Relaxed surfaces of Ra3MgAu5 (Pmmn)

Miller indices refer to the conventional cell with roughly a = 4.5 Å, b = 4.7 Å, c = 26.0 Å. A slab's termination, or an adsorbate's site, needn't be the most stable one. Unless it was free, the lattice is the bulk crystal's, which may come from another functional.

A (001) slab (10 Au, 2 Mg and 6 Ra atoms), relaxed in r2SCAN:
18
Lattice="4.5045 0 0 0 4.7632 0 0 0 38.5509" pbc="T T F"
Ra 3.378 3.572 7.915
Au 1.126 1.191 8.926
Au 1.126 3.572 10.507
Ra 3.378 1.191 11.946
Au 1.126 3.572 13.328
Au 1.126 1.191 14.892
Ra 3.378 3.572 16.04
Au 1.126 1.191 17.755
Mg 3.378 1.191 19.297
Mg 1.126 3.572 19.254
Au 3.378 3.572 20.796
Ra 1.126 1.191 22.511
Au 3.378 3.572 23.658
Au 3.378 1.191 25.222
Ra 1.126 3.572 26.605
Au 3.378 1.191 28.044
Au 3.378 3.572 29.625
Ra 1.126 1.191 30.636

A (001) slab with Au8Ra6 beyond the crystal's formula (18 Au, 2 Mg and 12 Ra atoms), relaxed in r2SCAN:
32
Lattice="4.5045 0 0 0 4.7632 0 0 0 60.6922" pbc="T T F"
Ra 1.126 1.191 8.078
Au 3.378 3.572 9.07
Au 3.378 1.191 10.663
Ra 1.126 3.572 12.083
Au 3.378 1.191 13.491
Au 3.378 3.572 15.261
Ra 1.126 1.191 16.041
Ra 3.378 3.572 19.025
Au 1.126 1.191 19.824
Au 1.126 3.572 21.582
Ra 3.378 1.191 23.013
Au 1.126 3.572 24.401
Au 1.126 1.191 25.956
Ra 3.378 3.572 27.108
Au 1.126 1.191 28.823
Mg 1.126 3.572 30.325
Mg 3.378 1.191 30.368
Au 3.378 3.572 31.869
Ra 1.126 1.191 33.584
Au 3.378 3.572 34.736
Au 3.378 1.191 36.291
Ra 1.126 3.572 37.68
Au 3.378 1.191 39.111
Au 3.378 3.572 40.868
Ra 1.126 1.191 41.667
Ra 3.378 3.572 44.651
Au 1.126 1.191 45.432
Au 1.126 3.572 47.201
Ra 3.378 1.191 48.609
Au 1.126 3.572 50.03
Au 1.126 1.191 51.622
Ra 3.378 3.572 52.614

A (001) slab with AuMgRa beyond the crystal's formula (16 Au, 4 Mg and 10 Ra atoms), relaxed in r2SCAN:
30
Lattice="4.5045 0 0 0 4.7632 0 0 0 56.1941" pbc="T T F"
Ra 3.378 1.191 8.223
Au 1.126 3.572 9.243
Au 1.126 1.191 10.877
Ra 3.378 3.572 12.096
Au 1.126 1.191 13.785
Mg 3.378 1.191 15.322
Mg 1.126 3.572 15.276
Au 3.378 3.572 16.816
Ra 1.126 1.191 18.52
Au 3.378 3.572 19.676
Au 3.378 1.191 21.228
Ra 1.126 3.572 22.616
Au 3.378 1.191 24.042
Au 3.378 3.572 25.8
Ra 1.126 1.191 26.6
Ra 3.378 3.572 29.595
Au 1.126 1.191 30.395
Au 1.126 3.572 32.152
Ra 3.378 1.191 33.578
Au 1.126 3.572 34.966
Au 1.126 1.191 36.518
Ra 3.378 3.572 37.674
Au 1.126 1.191 39.378
Mg 3.378 1.191 40.918
Mg 1.126 3.572 40.872
Au 3.378 3.572 42.409
Ra 1.126 1.191 44.099
Au 3.378 3.572 45.318
Au 3.378 1.191 46.951
Ra 1.126 3.572 47.971

A (001) slab with Au2Mg2Ra2 beyond the crystal's formula (12 Au, 4 Mg and 8 Ra atoms), relaxed in r2SCAN:
24
Lattice="4.5045 0 0 0 4.7632 0 0 0 48.0219" pbc="T T F"
Ra 3.378 3.572 8.206
Au 1.126 1.191 9.662
Mg 3.378 1.191 11.218
Mg 1.126 3.572 11.189
Au 3.378 3.572 12.725
Ra 1.126 1.191 14.451
Au 3.378 3.572 15.589
Au 3.378 1.191 17.144
Ra 1.126 3.572 18.536
Au 3.378 1.191 19.959
Au 3.378 3.572 21.716
Ra 1.126 1.191 22.515
Ra 3.378 3.572 25.507
Au 1.126 1.191 26.305
Au 1.126 3.572 28.063
Ra 3.378 1.191 29.485
Au 1.126 3.572 30.877
Au 1.126 1.191 32.433
Ra 3.378 3.572 33.571
Au 1.126 1.191 35.297
Mg 3.378 1.191 36.833
Mg 1.126 3.572 36.803
Au 3.378 3.572 38.36
Ra 1.126 1.191 39.816
